Relaxed structures from a DFT study of Pt on Si's site next to interstitial O in Si (Fd-3m)

They can include metastable forms, forms that only their symmetry keeps from distorting, and reference structures, such as a clean host or a free molecule. Many lattices were held, and may come from another functional. Learned potentials proposed many of the starting structures, and made any amorphous part.

A supercell with the defect (1 O, 1 Pt and 215 Si atoms, charge -1, net moment 1 μB), relaxed in r2SCAN:
217
Lattice="16.3327 0 0 0 0 16.3327 0 -16.3327 0" pbc="T T T"
Si 0.684 -15.648 0.693
Si 6.139 -15.646 0.695
Si 11.564 -15.647 0.682
Si 3.411 -12.922 0.701
Si 8.852 -12.924 0.677
Si 14.29 -12.918 0.689
Si 0.686 -10.194 0.695
Si 6.129 -10.204 0.682
Si 11.573 -10.201 0.666
Si 3.409 -7.48 0.677
Si 8.851 -7.482 0.67
Si 14.295 -7.499 0.681
Si 0.686 -4.769 0.682
Si 6.132 -4.76 0.666
Si 11.57 -4.763 0.674
Si 3.414 -2.043 0.689
Si 8.833 -2.038 0.681
Si 14.291 -2.041 0.682
Si 10.206 -14.286 2.042
Si 15.652 -14.285 2.045
Si 7.486 -11.57 2.042
Si 12.927 -11.56 2.037
Si 15.649 -8.855 2.047
Si 4.762 -8.846 2.042
Si 10.207 -8.849 2.03
Si 2.047 -6.127 2.042
Si 7.483 -6.126 2.03
Si 12.925 -6.137 2.028
Si 4.772 -3.406 2.036
Si 10.196 -3.408 2.028
Si 15.653 -3.406 2.037
Si 2.048 -0.681 2.045
Si 7.477 -0.684 2.047
Si 12.926 -0.679 2.037
Si 4.767 -14.293 2.054
Si 2.04 -11.565 2.054
Si 3.401 -15.655 3.414
Si 14.286 -15.651 3.398
Si 8.827 -15.645 3.389
Si 0.678 -12.932 3.414
Si 6.125 -12.93 3.411
Si 11.567 -12.921 3.398
Si 3.403 -10.208 3.411
Si 8.847 -10.208 3.4
Si 14.294 -10.225 3.403
Si 0.687 -7.506 3.389
Si 6.124 -7.485 3.4
Si 11.567 -7.498 3.395
Si 3.412 -4.766 3.398
Si 8.835 -4.765 3.395
Si 14.288 -4.78 3.382
Si 0.682 -2.047 3.398
Si 6.108 -2.039 3.403
Si 11.553 -2.045 3.383
Si 12.925 -8.873 4.749
Si 15.648 -6.161 4.726
Si 10.197 -6.136 4.746
Si 7.46 -3.408 4.749
Si 12.913 -3.42 4.728
Si 10.172 -0.685 4.726
Si 2.034 -14.299 4.774
Si 7.48 -14.294 4.773
Si 12.926 -14.284 4.754
Si 4.759 -11.574 4.772
Si 10.204 -11.571 4.766
Si 15.646 -11.579 4.776
Si 2.039 -8.853 4.773
Si 7.483 -8.85 4.761
Si 4.762 -6.129 4.766
Si 2.049 -3.407 4.754
Si 4.754 -0.686 4.776
Si 15.647 -0.686 4.751
Si 0.667 -15.666 6.129
Si 6.115 -15.655 6.135
Si 11.517 -15.644 6.061
Si 3.395 -12.938 6.135
Si 8.843 -12.933 6.13
Si 14.293 -12.945 6.14
Si 0.678 -10.218 6.135
Si 6.122 -10.211 6.127
Si 11.568 -10.22 6.13
Si 3.4 -7.489 6.131
Si 8.842 -7.49 6.123
Si 14.291 -7.523 6.093
Si 0.689 -4.816 6.061
Si 6.113 -4.765 6.13
Si 11.555 -4.778 6.098
Si 14.271 -2.062 6.077
Si 3.387 -2.04 6.14
Si 8.81 -2.042 6.094
Si 12.912 -6.176 7.428
Si 15.632 -3.491 7.373
Si 10.157 -3.421 7.429
Si 12.842 -0.701 7.374
Si 4.744 -14.305 7.5
Si 10.207 -14.296 7.487
Si 15.631 -14.332 7.503
Si 2.028 -11.589 7.5
Si 7.478 -11.575 7.489
Si 12.93 -11.582 7.496
Si 4.758 -8.854 7.489
Si 10.201 -8.855 7.485
Si 15.65 -8.851 7.489
Si 2.037 -6.126 7.486
Si 7.478 -6.131 7.485
Si 4.751 -3.403 7.496
Si 2.001 -0.702 7.503
Si 7.482 -0.682 7.489
Si 14.172 -15.713 8.748
Si 0.62 -2.161 8.747
Si 8.844 -10.216 8.847
Si 6.117 -7.488 8.847
Si 11.564 -7.493 8.838
Si 8.84 -4.768 8.838
Si 14.272 -4.824 8.754
Si 11.51 -2.061 8.755
Si 3.376 -15.666 8.868
Si 8.855 -15.663 8.854
Si 0.667 -12.957 8.868
Si 11.579 -12.951 8.862
Si 6.118 -12.939 8.852
Si 3.394 -10.215 8.852
Si 14.29 -10.214 8.852
Si 0.67 -7.478 8.854
Si 3.382 -4.754 8.862
Si 6.119 -2.042 8.852
Si 12.941 -3.393 10.018
Si 15.282 -1.052 9.955
Si 7.489 -14.295 10.208
Si 12.933 -14.337 10.216
Si 2.088 -14.244 10.247
Si 10.211 -11.576 10.207
Si 15.651 -11.575 10.217
Si 4.788 -11.545 10.212
Si 2.038 -8.844 10.208
Si 7.502 -8.831 10.203
Si 12.931 -8.844 10.206
Si 4.757 -6.122 10.207
Si 10.235 -6.097 10.201
Si 15.64 -6.1 10.2
Si 1.996 -3.4 10.215
Si 7.489 -3.401 10.206
Si 4.758 -0.682 10.217
Si 10.233 -0.693 10.2
O 16.208 -0.126 10.917
Si 11.627 -4.706 11.527
Si 6.127 -15.653 11.572
Si 11.599 -15.695 11.601
Si 14.304 -12.956 11.571
Si 3.444 -12.888 11.591
Si 8.849 -12.934 11.571
Si 0.68 -10.206 11.572
Si 6.145 -10.187 11.569
Si 11.573 -10.21 11.566
Si 3.399 -7.484 11.571
Si 8.867 -7.465 11.557
Si 14.291 -7.473 11.561
Si 6.122 -4.76 11.566
Si 0.638 -4.734 11.601
Pt 14.135 -2.195 11.569
Si 3.377 -2.028 11.571
Si 8.86 -2.042 11.561
Si 0.836 -15.497 11.789
Si 4.785 -14.279 12.943
Si 10.218 -14.301 12.92
Si 7.497 -11.56 12.928
Si 12.935 -11.581 12.919
Si 2.053 -11.547 12.943
Si 4.773 -8.836 12.928
Si 10.22 -8.833 12.921
Si 15.651 -8.837 12.925
Si 2.031 -6.115 12.92
Si 7.499 -6.112 12.921
Si 12.952 -6.084 12.917
Si 4.751 -3.397 12.919
Si 10.249 -3.38 12.917
Si 7.496 -0.682 12.925
Si 15.666 -14.216 13.032
Si 15.633 -3.341 12.962
Si 2.116 -0.666 13.033
Si 12.991 -0.698 12.964
Si 8.852 -15.652 14.29
Si 14.29 -15.638 14.325
Si 6.141 -12.918 14.298
Si 11.571 -12.935 14.286
Si 3.415 -10.192 14.298
Si 8.858 -10.196 14.284
Si 14.293 -10.208 14.281
Si 0.681 -7.48 14.29
Si 6.137 -7.475 14.284
Si 11.585 -7.461 14.269
Si 3.398 -4.762 14.286
Si 8.872 -4.747 14.269
Si 14.319 -4.748 14.304
Si 0.694 -2.042 14.324
Si 6.125 -2.04 14.281
Si 11.584 -2.013 14.305
Si 3.461 -15.629 14.352
Si 0.704 -12.872 14.352
Si 10.213 -11.565 15.642
Si 7.489 -8.844 15.646
Si 12.932 -8.838 15.634
Si 4.768 -6.12 15.642
Si 10.214 -6.119 15.638
Si 7.495 -3.401 15.633
Si 2.054 -14.279 15.68
Si 7.495 -14.289 15.653
Si 12.93 -14.277 15.667
Si 4.768 -11.565 15.657
Si 15.652 -11.535 15.681
Si 2.043 -8.838 15.653
Si 15.652 -6.132 15.662
Si 2.055 -3.402 15.666
Si 12.932 -3.401 15.651
Si 4.798 -0.681 15.681
Si 10.2 -0.68 15.663
Si 15.66 -0.673 15.667

A supercell with the defect (1 O, 1 Pt and 63 Si atoms, charge -1, net moment 1 μB), relaxed in r2SCAN:
65
Lattice="10.8884 0 0 0 0 10.8885 0 -10.8885 0" pbc="T T T"
O 5.296 -0.127 0.039
Si 0.697 -10.25 0.714
Si 3.415 -7.502 0.674
Si 8.892 -7.442 0.693
Si 0.745 -4.699 0.653
Si 6.085 -4.749 0.715
Pt 3.319 -2.133 0.683
Si 8.833 -2.03 0.673
Si 6.277 -10.053 0.885
Si 10.228 -8.842 2.044
Si 2.064 -6.106 2.019
Si 7.492 -6.106 2.045
Si 10.227 -3.381 2.019
Si 4.774 -8.779 2.124
Si 4.705 -3.404 2.084
Si 2.044 -0.743 2.078
Si 7.552 -0.672 2.12
Si 3.391 -10.218 3.402
Si 8.882 -10.189 3.447
Si 0.699 -7.467 3.385
Si 3.416 -4.786 3.427
Si 8.867 -4.747 3.385
Si 6.118 -2.055 3.404
Si 0.659 -2.028 3.425
Si 6.144 -7.448 3.451
Si 2.021 -3.423 4.743
Si 2.047 -8.836 4.751
Si 7.489 -8.844 4.79
Si 4.757 -6.143 4.788
Si 10.206 -6.128 4.752
Si 7.499 -3.398 4.752
Si 4.764 -0.682 4.757
Si 10.188 -0.687 4.786
Si 0.643 -10.187 6.086
Si 6.116 -10.218 6.133
Si 3.419 -7.514 6.136
Si 8.852 -7.482 6.145
Si 0.667 -4.777 6.124
Si 6.146 -4.8 6.088
Si 3.384 -2.061 6.083
Si 8.819 -2.026 6.136
Si 4.754 -3.47 7.389
Si 1.972 -0.691 7.385
Si 4.752 -8.872 7.498
Si 10.2 -8.853 7.505
Si 2.025 -6.165 7.468
Si 7.479 -6.133 7.505
Si 10.167 -3.42 7.468
Si 7.461 -0.693 7.498
Si 3.302 -10.243 8.735
Si 6.089 -2.138 8.74
Si 3.398 -4.799 8.789
Si 0.644 -2.047 8.787
Si 8.83 -10.219 8.867
Si 0.684 -7.507 8.874
Si 6.113 -7.502 8.867
Si 8.825 -4.76 8.874
Si 4.41 -1.028 9.889
Si 2.08 -3.362 10.087
Si 2.048 -8.894 10.22
Si 7.537 -8.796 10.235
Si 4.759 -6.115 10.206
Si 10.247 -6.085 10.216
Si 7.439 -3.396 10.22
Si 10.218 -0.685 10.205

A supercell with the defect (1 O, 1 Pt and 63 Si atoms, charge -1, net moment 1 μB), relaxed in HSE06:
65
Lattice="10.8884 0 0 0 0 10.8885 0 -10.8885 0" pbc="T T T"
O 5.292 -0.129 0.035
Si 0.698 -10.252 0.716
Si 3.414 -7.501 0.673
Si 8.894 -7.441 0.693
Si 0.753 -4.691 0.652
Si 6.083 -4.748 0.718
Pt 3.319 -2.134 0.683
Si 8.833 -2.032 0.673
Si 6.273 -10.058 0.88
Si 10.229 -8.842 2.043
Si 2.064 -6.105 2.018
Si 7.493 -6.106 2.043
Si 10.229 -3.381 2.019
Si 4.774 -8.78 2.122
Si 4.706 -3.404 2.091
Si 2.045 -0.742 2.084
Si 7.55 -0.674 2.118
Si 3.391 -10.216 3.405
Si 8.88 -10.189 3.445
Si 0.698 -7.466 3.384
Si 6.145 -7.449 3.449
Si 3.415 -4.79 3.431
Si 8.868 -4.748 3.385
Si 6.119 -2.055 3.408
Si 0.657 -2.028 3.428
Si 2.02 -3.424 4.744
Si 2.047 -8.834 4.751
Si 7.489 -8.844 4.789
Si 4.757 -6.145 4.789
Si 10.207 -6.128 4.752
Si 7.501 -3.399 4.752
Si 4.765 -0.681 4.758
Si 10.186 -0.686 4.785
Si 0.641 -10.185 6.084
Si 6.116 -10.218 6.134
Si 3.416 -7.515 6.137
Si 8.851 -7.482 6.144
Si 0.667 -4.778 6.127
Si 6.147 -4.801 6.088
Si 3.383 -2.061 6.083
Si 8.82 -2.029 6.136
Si 4.754 -3.471 7.387
Si 1.969 -0.69 7.382
Si 4.752 -8.872 7.498
Si 10.2 -8.852 7.505
Si 2.025 -6.166 7.47
Si 7.48 -6.134 7.505
Si 10.167 -3.421 7.469
Si 7.462 -0.693 7.498
Si 3.298 -10.244 8.733
Si 6.088 -2.141 8.739
Si 3.398 -4.799 8.787
Si 0.643 -2.045 8.785
Si 8.832 -10.219 8.867
Si 0.683 -7.506 8.876
Si 6.113 -7.501 8.867
Si 8.826 -4.762 8.875
Si 4.408 -1.03 9.886
Si 2.088 -3.352 10.079
Si 2.047 -8.895 10.219
Si 7.538 -8.795 10.235
Si 4.759 -6.113 10.207
Si 10.252 -6.08 10.218
Si 7.438 -3.398 10.22
Si 10.219 -0.685 10.206

A supercell with the defect (1 O, 1 Pt and 63 Si atoms, charge -1, net moment 1 μB), relaxed in PBEsol:
65
Lattice="10.8884 0 0 0 0 10.8885 0 -10.8885 0" pbc="T T T"
O 5.295 -0.126 0.038
Si 0.701 -10.253 0.716
Si 3.416 -7.499 0.671
Si 8.894 -7.441 0.69
Si 0.755 -4.689 0.659
Si 6.082 -4.745 0.719
Pt 3.305 -2.151 0.685
Si 8.834 -2.03 0.67
Si 6.283 -10.046 0.89
Si 10.232 -8.841 2.044
Si 2.069 -6.104 2.018
Si 7.496 -6.103 2.045
Si 10.23 -3.376 2.019
Si 4.772 -8.772 2.125
Si 4.691 -3.407 2.085
Si 2.041 -0.759 2.075
Si 7.557 -0.673 2.121
Si 3.39 -10.222 3.392
Si 8.885 -10.185 3.45
Si 0.701 -7.464 3.384
Si 3.416 -4.793 3.435
Si 8.872 -4.744 3.384
Si 6.115 -2.055 3.396
Si 0.653 -2.026 3.432
Si 6.148 -7.444 3.453
Si 2.05 -8.837 4.745
Si 2.018 -3.425 4.74
Si 7.498 -3.396 4.746
Si 7.489 -8.843 4.791
Si 4.76 -6.145 4.797
Si 10.207 -6.128 4.753
Si 4.765 -0.68 4.753
Si 10.185 -0.684 4.794
Si 0.643 -10.18 6.085
Si 6.115 -10.218 6.132
Si 3.423 -7.523 6.138
Si 8.853 -7.481 6.146
Si 0.666 -4.779 6.124
Si 6.152 -4.798 6.089
Si 3.384 -2.061 6.076
Si 8.811 -2.023 6.137
Si 4.754 -3.467 7.384
Si 1.973 -0.691 7.38
Si 4.754 -8.876 7.502
Si 10.202 -8.85 7.509
Si 2.022 -6.172 7.465
Si 7.483 -6.132 7.509
Si 10.16 -3.425 7.464
Si 7.458 -0.691 7.502
Si 3.301 -10.244 8.737
Si 6.088 -2.139 8.742
Si 3.399 -4.802 8.78
Si 0.638 -2.045 8.777
Si 8.832 -10.218 8.866
Si 0.685 -7.506 8.882
Si 6.114 -7.501 8.867
Si 8.826 -4.761 8.882
Si 4.396 -1.043 9.891
Si 2.072 -3.368 10.071
Si 2.05 -8.895 10.222
Si 7.54 -8.793 10.232
Si 4.76 -6.11 10.205
Si 10.255 -6.077 10.224
Si 7.437 -3.396 10.223
Si 10.221 -0.684 10.204

A supercell with the defect (1 O, 1 Pt and 63 Si atoms, charge -1, net moment 1 μB), relaxed in RPBE:
65
Lattice="10.8884 0 0 0 0 10.8885 0 -10.8885 0" pbc="T T T"
O 5.301 -0.123 0.027
Si 0.699 -10.251 0.716
Si 3.415 -7.5 0.672
Si 8.895 -7.44 0.693
Si 0.749 -4.695 0.653
Si 6.084 -4.747 0.718
Pt 3.306 -2.147 0.687
Si 8.834 -2.03 0.671
Si 6.287 -10.043 0.892
Si 10.23 -8.841 2.044
Si 2.065 -6.105 2.017
Si 7.495 -6.103 2.045
Si 10.229 -3.379 2.017
Si 4.773 -8.772 2.127
Si 4.705 -3.412 2.094
Si 2.037 -0.743 2.087
Si 7.557 -0.673 2.123
Si 3.392 -10.216 3.401
Si 8.885 -10.185 3.449
Si 0.7 -7.464 3.384
Si 3.414 -4.793 3.433
Si 8.871 -4.745 3.385
Si 6.119 -2.054 3.403
Si 0.654 -2.028 3.431
Si 6.148 -7.444 3.453
Si 2.048 -8.835 4.749
Si 2.019 -3.424 4.742
Si 7.49 -8.843 4.792
Si 4.757 -6.146 4.794
Si 10.207 -6.128 4.753
Si 7.5 -3.398 4.75
Si 4.766 -0.679 4.756
Si 10.184 -0.687 4.791
Si 0.64 -10.182 6.083
Si 6.117 -10.217 6.133
Si 3.42 -7.52 6.138
Si 8.853 -7.48 6.146
Si 0.667 -4.778 6.125
Si 6.15 -4.801 6.086
Si 3.385 -2.06 6.078
Si 8.814 -2.025 6.138
Si 4.754 -3.471 7.383
Si 1.969 -0.692 7.379
Si 4.753 -8.874 7.501
Si 10.201 -8.851 7.508
Si 2.022 -6.171 7.466
Si 7.481 -6.133 7.508
Si 10.161 -3.424 7.466
Si 7.461 -0.691 7.501
Si 3.297 -10.242 8.731
Si 6.092 -2.143 8.736
Si 3.4 -4.803 8.781
Si 0.638 -2.045 8.779
Si 8.832 -10.218 8.867
Si 0.684 -7.507 8.879
Si 6.114 -7.501 8.868
Si 8.825 -4.761 8.879
Si 4.399 -1.041 9.877
Si 2.069 -3.372 10.068
Si 2.049 -8.895 10.221
Si 7.542 -8.791 10.234
Si 4.76 -6.112 10.207
Si 10.25 -6.082 10.22
Si 7.438 -3.396 10.222
Si 10.22 -0.685 10.206
